Relaxed point defects in La2Pt4In3 (Cmce)

Each is one defect in a periodic cell, named by the atoms that it adds and removes. Nearby atoms may have rearranged, and its site needn't be the most stable one. Unless it was free, the lattice is the bulk crystal's, which may come from another functional.

One La vacancy (In18La11Pt24), relaxed in r2SCAN:
53
Lattice="3.0141 -8.5064 7.564 -6.0283 0 -15.128 12.0566 0 7.564" pbc="T T T"
Pt -3.017 -2.844 -11.173
La -3.041 -1.799 -8.193
La 2.932 -1.797 -8.226
Pt -0.048 -2.902 -7.733
In -0.025 -0.03 -7.55
In 6.014 -0.001 -7.33
La -0.08 -6.779 -6.862
In 1.473 -4.017 -5.657
In 4.497 -4.037 -5.694
Pt 4.274 -1.298 -5.749
Pt -1.543 -1.271 -5.645
Pt 1.378 -1.234 -5.596
In -1.572 -4.147 -5.534
La 3.031 -6.785 -4.452
Pt 0.106 -5.68 -3.931
In 0.032 -8.473 -3.766
Pt 3 -2.805 -3.6
La 6.035 -1.424 -3.302
La -0.028 -1.707 -3.043
In 4.545 -4.458 -1.957
In 7.496 -4.475 -1.981
Pt 1.585 -7.271 -1.906
In 1.522 -4.466 -1.871
Pt 4.566 -7.298 -1.831
La 3.09 -1.682 -0.732
Pt -0.032 -2.852 -0.199
Pt 6.057 -2.86 -0.215
In 6.057 -0.014 -0.029
Pt 8.992 -5.577 0.131
Pt 3.045 -5.67 0.16
La 6.095 -6.773 0.691
In 1.506 -4.025 1.841
In 4.524 -3.984 1.834
Pt 1.767 -1.292 1.791
Pt 4.63 -1.191 1.941
Pt 7.546 -1.236 1.916
In 7.55 -4.098 1.979
La 3.002 -6.749 3.104
Pt 5.894 -5.65 3.593
In 5.981 -8.424 3.761
Pt 9.011 -2.795 3.999
La 6.008 -1.787 4.468
Pt 10.541 -7.307 5.643
In 7.522 -4.595 5.594
In 10.52 -4.537 5.595
Pt 4.41 -7.363 5.724
Pt 7.43 -7.361 5.747
In 4.498 -4.528 5.677
Pt 9.01 -5.659 7.721
La 12.031 -6.769 8.133
Pt 12.048 -5.667 11.102
In 12.061 -8.463 11.352
Pt 13.624 -7.342 13.274

One Pt vacancy (In18La12Pt23), relaxed in r2SCAN:
53
Lattice="3.0141 -8.5064 7.564 -6.0283 0 -15.128 12.0566 0 7.564" pbc="T T T"
Pt -4.521 -1.118 -13.237
In -3.011 -0.036 -11.226
Pt -3.022 -2.88 -11.083
La 3.042 -1.701 -8.293
La -2.991 -1.789 -7.991
Pt -0.001 -2.855 -7.718
In -0.052 -0.038 -7.382
In -1.507 -4.017 -5.673
In 1.514 -4.023 -5.702
In 4.529 -3.959 -5.696
Pt 1.679 -1.24 -5.739
Pt 4.638 -1.181 -5.657
La 3.063 -6.761 -4.447
Pt 0.003 -5.701 -3.998
In 3.041 -0.013 -3.787
Pt 3.032 -2.869 -3.603
La -0.023 -1.789 -3.355
La 6.057 -1.781 -3.096
In 1.519 -4.526 -1.958
Pt 4.521 -7.42 -1.891
Pt 1.622 -7.34 -1.864
In 4.521 -4.566 -1.891
In 7.524 -4.526 -1.824
La 2.985 -1.781 -0.686
Pt 0.008 -2.88 -0.263
Pt 6.011 -2.869 -0.179
In -0.003 -0.036 -0.12
In 6.002 -0.013 0.005
Pt 9.04 -5.701 0.216
Pt 3.006 -5.641 0.213
La 5.979 -6.761 0.665
In 4.513 -3.959 1.914
In 7.528 -4.023 1.92
In 1.507 -3.92 1.891
Pt 4.404 -1.181 1.875
Pt 7.364 -1.24 1.957
La 9.042 -6.814 3.088
La 3.024 -6.595 3.238
Pt 6.034 -5.65 3.607
In 9.095 -0.038 3.6
Pt 9.043 -2.855 3.936
La 6.001 -1.701 4.511
In 10.539 -4.486 5.607
Pt 4.587 -7.27 5.68
Pt 7.535 -7.308 5.673
Pt 10.483 -7.27 5.666
In 4.531 -4.486 5.739
In 7.535 -4.514 5.673
Pt 9.036 -5.65 7.739
La 12.046 -6.595 8.108
La 6.029 -6.814 8.258
Pt 12.064 -5.641 11.133
Pt 13.448 -7.34 13.21

One In vacancy (In17La12Pt24), relaxed in r2SCAN:
53
Lattice="3.0141 -8.5064 7.564 -6.0283 0 -15.128 12.0566 0 7.564" pbc="T T T"
Pt -4.521 -1.257 -13.237
In -2.992 -0.015 -11.396
Pt -2.979 -2.849 -11.205
La -2.94 -1.757 -8.277
La 2.942 -1.86 -8.138
Pt -0.021 -2.874 -7.787
In 0.02 -0.024 -7.601
In 6.006 -0.015 -7.514
La -0.102 -6.557 -6.91
Pt 4.452 -1.257 -5.691
Pt -1.507 -1.186 -5.673
In 4.454 -4.009 -5.607
Pt 1.403 -1.196 -5.604
In 1.235 -3.939 -5.526
La 2.941 -6.723 -4.365
Pt 0.033 -5.73 -3.883
Pt 2.962 -2.819 -3.545
La -0.074 -1.757 -3.069
La 6.017 -1.674 -3.137
In 7.551 -4.488 -1.974
Pt 4.521 -7.272 -1.891
In 4.521 -4.47 -1.891
Pt 1.417 -7.326 -1.797
In 1.492 -4.488 -1.808
La 3.026 -1.674 -0.645
Pt 6.081 -2.819 -0.237
Pt -0.035 -2.849 -0.141
Pt 9.009 -5.73 0.101
Pt 3.023 -5.683 0.198
La 6.102 -6.723 0.583
In 7.807 -3.939 1.744
In 4.588 -4.009 1.825
Pt 7.639 -1.196 1.822
In 1.507 -4.031 1.891
Pt 4.59 -1.257 1.909
La 3.07 -6.781 3.076
La 9.145 -6.557 3.128
Pt 6.112 -5.584 3.491
In 6.039 -8.437 3.719
In 9.022 -0.024 3.819
Pt 9.063 -2.874 4.005
La 6.1 -1.86 4.356
In 4.521 -4.542 5.617
Pt 4.533 -7.358 5.688
Pt 7.535 -7.39 5.673
Pt 10.537 -7.358 5.658
In 7.535 -4.599 5.673
In 10.549 -4.542 5.729
In 9.031 -8.437 7.627
Pt 8.959 -5.584 7.855
La 12.001 -6.781 8.27
Pt 12.048 -5.683 11.148
Pt 13.654 -7.326 13.143
